Relaxed point defects in YZr3N4 (Pm-3m)

Each is one defect in a periodic cell, named by the atoms that it adds and removes. Nearby atoms may have rearranged, and its site needn't be the most stable one. Unless it was free, the lattice is the bulk crystal's, which may come from another functional.

One interstitial Si atom (N32SiY8Zr24), relaxed in r2SCAN with the lattice free:
65
Lattice="9.4052 0.0094 0.0094 0.0095 9.4052 -0.0095 0.0094 -0.0094 9.4052" pbc="T T T"
N 9.211 4.916 2.238
Si 2.411 2.301 2.298
Zr 4.893 2.298 2.295
N 7.11 2.34 2.337
Zr 9.268 2.276 2.273
Zr 7.066 4.708 2.326
Zr 2.446 4.85 2.263
N 4.778 4.783 2.317
N 2.382 7.007 2.327
Zr 0.014 7.051 2.317
Zr 4.747 7.066 2.338
N 7.076 7.051 2.314
Zr 2.424 9.224 2.286
N 4.808 9.319 2.316
N 9.344 9.349 2.317
Zr 7.061 9.38 2.338
N 1.418 3.294 3.291
Y 0.11 4.602 4.599
Zr 7.066 2.329 4.705
Y 4.734 4.683 4.68
N 7.106 4.694 4.691
N 0.027 7.011 4.682
N 4.763 7.038 4.698
Zr 2.393 7.051 4.696
Y 0.039 9.383 4.671
Y 4.743 9.384 4.675
N 7.088 9.364 4.698
Zr 2.446 2.266 4.847
N 4.778 2.32 4.78
Zr 7.102 7.024 4.758
N 2.402 9.34 4.771
N 9.211 2.241 4.913
N 2.481 4.907 4.904
Zr 0.014 2.32 7.048
N 2.382 2.33 7.004
N 7.076 2.317 7.048
N 0.027 4.685 7.008
Zr 2.393 4.698 7.048
N 4.763 4.701 7.035
Zr 7.102 4.761 7.021
N 2.404 7.041 7.038
Zr 4.825 7.031 7.028
N 7.096 7.031 7.028
Zr 9.366 7.024 7.021
Zr 7.095 9.301 7.028
N 0.021 9.355 7.026
N 4.757 9.37 7.028
Zr 4.747 2.341 7.063
Zr 2.38 9.37 7.054
Zr 2.424 2.289 9.221
N 4.808 2.319 9.316
N 9.344 2.32 9.346
N 2.402 4.774 9.337
Zr 7.095 7.031 9.298
N 2.402 9.309 9.306
Zr 7.061 2.341 9.377
Y 0.039 4.674 9.38
Y 4.743 4.678 9.381
N 7.088 4.701 9.361
N 0.021 7.029 9.352
N 4.757 7.031 9.367
Zr 2.38 7.057 9.367
Y 0.044 9.375 9.372
Y 4.744 9.383 9.38
N 7.095 9.37 9.367
